Relaxed structures: Fm-3m CdO(100) on Fd-3m Ge(111)

6 cells of CdO(100) on 5 of Ge(111), with [01-1] along [1-21]; the film is strained by +4.1% and +0.2% in the plane and −1.8% along its normal. The learned potential PET-MAD placed the film on the substrate, for up to three pairs of terminations. DFT then relaxed up to 6 Å on each side of the interface, with the rest of the substrate held and the rest of the film rigid, and the same atoms of each slab alone.

The interface (60 Cd, 70 Ge, 5 H and 60 O atoms), relaxed in r2SCAN+rVV10:
195
Lattice="0 6.9296 0 -10.002 -3.4648 0 0 0 60.48" pbc="T T F"
H -7.991 -2.309 7.646
H -9.992 1.156 7.646
H -5.991 1.156 7.646
H -1.99 1.156 7.646
H -3.99 4.621 7.646
Ge -7.993 -2.308 9.187
Ge -9.993 1.157 9.187
Ge -5.992 1.157 9.187
Ge -1.992 1.157 9.187
Ge -3.992 4.622 9.187
Ge -9.994 -1.153 9.966
Ge -5.993 -1.153 9.966
Ge -7.994 2.312 9.966
Ge -3.993 2.312 9.966
Ge -1.992 5.776 9.966
Ge -9.995 -1.154 12.411
Ge -5.994 -1.154 12.411
Ge -7.994 2.31 12.411
Ge -3.993 2.311 12.411
Ge -1.993 5.775 12.411
Ge -7.995 0 13.233
Ge -3.994 0 13.233
Ge -9.995 3.465 13.233
Ge -5.994 3.465 13.233
Ge -1.993 3.465 13.233
Ge -8.002 0 15.683
Ge -4.001 0 15.683
Ge 0 0 15.683
Ge -6.001 3.465 15.683
Ge -2 3.465 15.683
Ge -8.002 -2.31 16.499
Ge -6.001 1.155 16.499
Ge -2 1.155 16.499
Ge -4.001 4.62 16.499
Ge 0 4.62 16.499
Ge -8.002 -2.31 18.949
Ge -6.001 1.155 18.949
Ge -2 1.155 18.949
Ge -4.001 4.62 18.949
Ge 0 4.62 18.949
Ge -6.001 -1.155 19.766
Ge -8.002 2.31 19.766
Ge -4.001 2.31 19.766
Ge 0 2.31 19.766
Ge -2 5.775 19.766
Ge -6.001 -1.155 22.216
Ge -8.002 2.31 22.216
Ge -4.001 2.31 22.216
Ge 0 2.31 22.216
Ge -2 5.775 22.216
Ge -8.002 0 23.033
Ge -4.001 0 23.033
Ge 0 0 23.033
Ge -6.001 3.465 23.033
Ge -2 3.465 23.033
Ge -8.015 -0.01 25.486
Ge -4.033 -0.019 25.483
Ge -9.971 3.446 25.483
Ge -5.99 3.455 25.486
Ge -2.001 3.46 25.471
Ge -2 1.124 26.186
Ge -7.966 -2.309 26.32
Ge -6.035 1.155 26.32
Ge -3.989 4.602 26.325
Ge -0.01 4.602 26.325
Ge -2.003 1.172 28.576
Ge -7.979 -2.233 28.782
Ge -6.028 1.232 28.781
Ge -3.952 4.563 28.797
Ge -0.053 4.563 28.797
Ge -5.879 -1.079 29.573
Ge -3.948 2.214 29.581
Ge -0.054 2.214 29.581
Ge -8.122 2.385 29.572
Ge -2 5.864 29.571
O -5.582 -0.933 31.398
O -8.418 2.531 31.399
O -1.999 5.995 31.403
Cd -3.627 1.475 32.042
Cd -0.37 1.475 32.042
Cd -7.197 -2.421 32.137
Cd -6.803 1.044 32.138
Cd -3.765 4.571 32.056
Cd -0.232 4.571 32.056
O -8.473 -0.489 32.279
O -5.527 2.976 32.279
O -1.999 3.117 32.355
O -3.667 1.075 34.226
O -0.332 1.076 34.227
O -3.704 4.795 34.349
O -0.292 4.795 34.349
O -7.037 -2.276 34.424
Cd -1.999 -0.534 34.403
O -6.963 1.188 34.424
Cd -8.654 -0.517 34.47
Cd -5.35 -0.542 34.461
Cd -8.65 2.923 34.461
Cd -5.346 2.948 34.47
Cd -1.999 2.986 34.497
Cd -7 -2.257 36.715
O -8.667 -0.524 36.715
O -5.333 -0.524 36.715
O -1.999 -0.524 36.715
Cd -7 1.208 36.715
Cd -3.666 1.208 36.715
Cd -0.332 1.208 36.715
O -8.667 2.941 36.715
O -5.333 2.941 36.715
O -1.999 2.941 36.715
Cd -3.666 4.673 36.715
Cd -0.332 4.673 36.715
O -7 -2.257 39.024
Cd -8.667 -0.524 39.024
Cd -5.333 -0.524 39.024
Cd -1.999 -0.524 39.024
O -7 1.208 39.024
O -3.666 1.208 39.024
O -0.332 1.208 39.024
Cd -8.667 2.941 39.024
Cd -5.333 2.941 39.024
Cd -1.999 2.941 39.024
O -3.666 4.673 39.024
O -0.332 4.673 39.024
Cd -7 -2.257 41.333
O -8.667 -0.524 41.333
O -5.333 -0.524 41.333
O -1.999 -0.524 41.333
Cd -7 1.208 41.333
Cd -3.666 1.208 41.333
Cd -0.332 1.208 41.333
O -8.667 2.941 41.333
O -5.333 2.941 41.333
O -1.999 2.941 41.333
Cd -3.666 4.673 41.333
Cd -0.332 4.673 41.333
O -7 -2.257 43.643
Cd -8.667 -0.524 43.643
Cd -5.333 -0.524 43.643
Cd -1.999 -0.524 43.643
O -7 1.208 43.643
O -3.666 1.208 43.643
O -0.332 1.208 43.643
Cd -8.667 2.941 43.643
Cd -5.333 2.941 43.643
Cd -1.999 2.941 43.643
O -3.666 4.673 43.643
O -0.332 4.673 43.643
Cd -7 -2.257 45.952
O -8.667 -0.524 45.952
O -5.333 -0.524 45.952
O -1.999 -0.524 45.952
Cd -7 1.208 45.952
Cd -3.666 1.208 45.952
Cd -0.332 1.208 45.952
O -8.667 2.941 45.952
O -5.333 2.941 45.952
O -1.999 2.941 45.952
Cd -3.666 4.673 45.952
Cd -0.332 4.673 45.952
O -7 -2.257 48.262
Cd -8.667 -0.524 48.262
Cd -5.333 -0.524 48.262
Cd -1.999 -0.524 48.262
O -7 1.208 48.262
O -3.666 1.208 48.262
O -0.332 1.208 48.262
Cd -8.667 2.941 48.262
Cd -5.333 2.941 48.262
Cd -1.999 2.941 48.262
O -3.666 4.673 48.262
O -0.332 4.673 48.262
O -8.668 -0.525 50.546
O -5.334 -0.525 50.546
O -2 -0.525 50.546
O -8.668 2.94 50.546
O -5.334 2.94 50.546
O -2 2.94 50.546
Cd -7.001 -2.258 50.555
Cd -7.001 1.207 50.555
Cd -3.667 1.207 50.555
Cd -0.333 1.207 50.555
Cd -3.667 4.671 50.555
Cd -0.333 4.671 50.555
O -7.002 -2.258 52.849
Cd -8.666 -0.525 52.832
Cd -5.332 -0.525 52.832
Cd -1.998 -0.525 52.832
O -7.002 1.207 52.849
O -3.668 1.207 52.849
O -0.334 1.207 52.849
Cd -8.666 2.94 52.832
Cd -5.332 2.94 52.832
Cd -1.998 2.94 52.832
O -3.668 4.672 52.849
O -0.334 4.672 52.849

The strained slab of Fm-3m CdO(100) alone (60 Cd and 60 O atoms), relaxed in r2SCAN+rVV10:
120
Lattice="0 6.9296 0 -10.002 -3.4648 0 0 0 34.56" pbc="T T F"
Cd -6.997 -2.296 6.934
O -5.337 -0.65 6.921
O -2.002 -0.571 6.919
O -8.671 -0.472 6.919
Cd -3.661 1.145 6.935
Cd -6.996 1.167 6.934
Cd -0.33 1.193 6.934
O -5.331 2.817 6.918
O -2 2.893 6.92
O -8.668 2.992 6.919
Cd -3.662 4.608 6.935
Cd -0.332 4.659 6.935
O -7.002 -2.294 9.223
Cd -8.667 -0.552 9.213
Cd -5.333 -0.579 9.213
Cd -1.999 -0.565 9.214
O -3.667 1.146 9.222
O -7.002 1.173 9.222
O -0.332 1.188 9.222
Cd -8.667 2.912 9.213
Cd -5.334 2.888 9.213
Cd -1.999 2.899 9.215
O -3.666 4.612 9.222
O -0.334 4.653 9.222
Cd -6.999 -2.296 11.507
O -8.666 -0.563 11.507
O -5.332 -0.563 11.507
O -1.998 -0.563 11.507
Cd -6.999 1.169 11.507
Cd -3.665 1.169 11.507
Cd -0.331 1.169 11.507
O -8.666 2.902 11.507
O -5.332 2.902 11.507
O -1.998 2.902 11.507
Cd -3.665 4.634 11.507
Cd -0.331 4.634 11.507
O -6.999 -2.296 13.816
Cd -8.666 -0.563 13.816
Cd -5.332 -0.563 13.816
Cd -1.998 -0.563 13.816
O -6.999 1.169 13.816
O -3.665 1.169 13.816
O -0.331 1.169 13.816
Cd -8.666 2.902 13.816
Cd -5.332 2.902 13.816
Cd -1.998 2.902 13.816
O -3.665 4.634 13.816
O -0.331 4.634 13.816
Cd -6.999 -2.296 16.126
O -8.666 -0.563 16.126
O -5.332 -0.563 16.126
O -1.998 -0.563 16.126
Cd -6.999 1.169 16.126
Cd -3.665 1.169 16.126
Cd -0.331 1.169 16.126
O -8.666 2.902 16.126
O -5.332 2.902 16.126
O -1.998 2.902 16.126
Cd -3.665 4.634 16.126
Cd -0.331 4.634 16.126
O -6.999 -2.296 18.435
Cd -8.666 -0.563 18.435
Cd -5.332 -0.563 18.435
Cd -1.998 -0.563 18.435
O -6.999 1.169 18.435
O -3.665 1.169 18.435
O -0.331 1.169 18.435
Cd -8.666 2.902 18.435
Cd -5.332 2.902 18.435
Cd -1.998 2.902 18.435
O -3.665 4.634 18.435
O -0.331 4.634 18.435
Cd -6.999 -2.296 20.745
O -8.666 -0.563 20.745
O -5.332 -0.563 20.745
O -1.998 -0.563 20.745
Cd -6.999 1.169 20.745
Cd -3.665 1.169 20.745
Cd -0.331 1.169 20.745
O -8.666 2.902 20.745
O -5.332 2.902 20.745
O -1.998 2.902 20.745
Cd -3.665 4.634 20.745
Cd -0.331 4.634 20.745
O -6.999 -2.296 23.054
Cd -8.666 -0.563 23.054
Cd -5.332 -0.563 23.054
Cd -1.998 -0.563 23.054
O -6.999 1.169 23.054
O -3.665 1.169 23.054
O -0.331 1.169 23.054
Cd -8.666 2.902 23.054
Cd -5.332 2.902 23.054
Cd -1.998 2.902 23.054
O -3.665 4.634 23.054
O -0.331 4.634 23.054
Cd -7 -2.297 25.347
O -8.668 -0.564 25.339
O -5.333 -0.564 25.339
O -1.999 -0.564 25.339
Cd -7 1.168 25.347
Cd -3.666 1.168 25.347
Cd -0.332 1.168 25.347
O -8.668 2.901 25.339
O -5.333 2.901 25.339
O -1.999 2.901 25.339
Cd -3.666 4.632 25.347
Cd -0.332 4.633 25.347
O -7.001 -2.297 27.642
Cd -8.666 -0.564 27.625
Cd -5.332 -0.564 27.625
Cd -1.998 -0.564 27.625
O -7.001 1.168 27.642
O -3.667 1.168 27.642
O -0.334 1.168 27.642
Cd -8.666 2.901 27.625
Cd -5.332 2.901 27.625
Cd -1.998 2.901 27.625
O -3.667 4.633 27.642
O -0.334 4.633 27.642
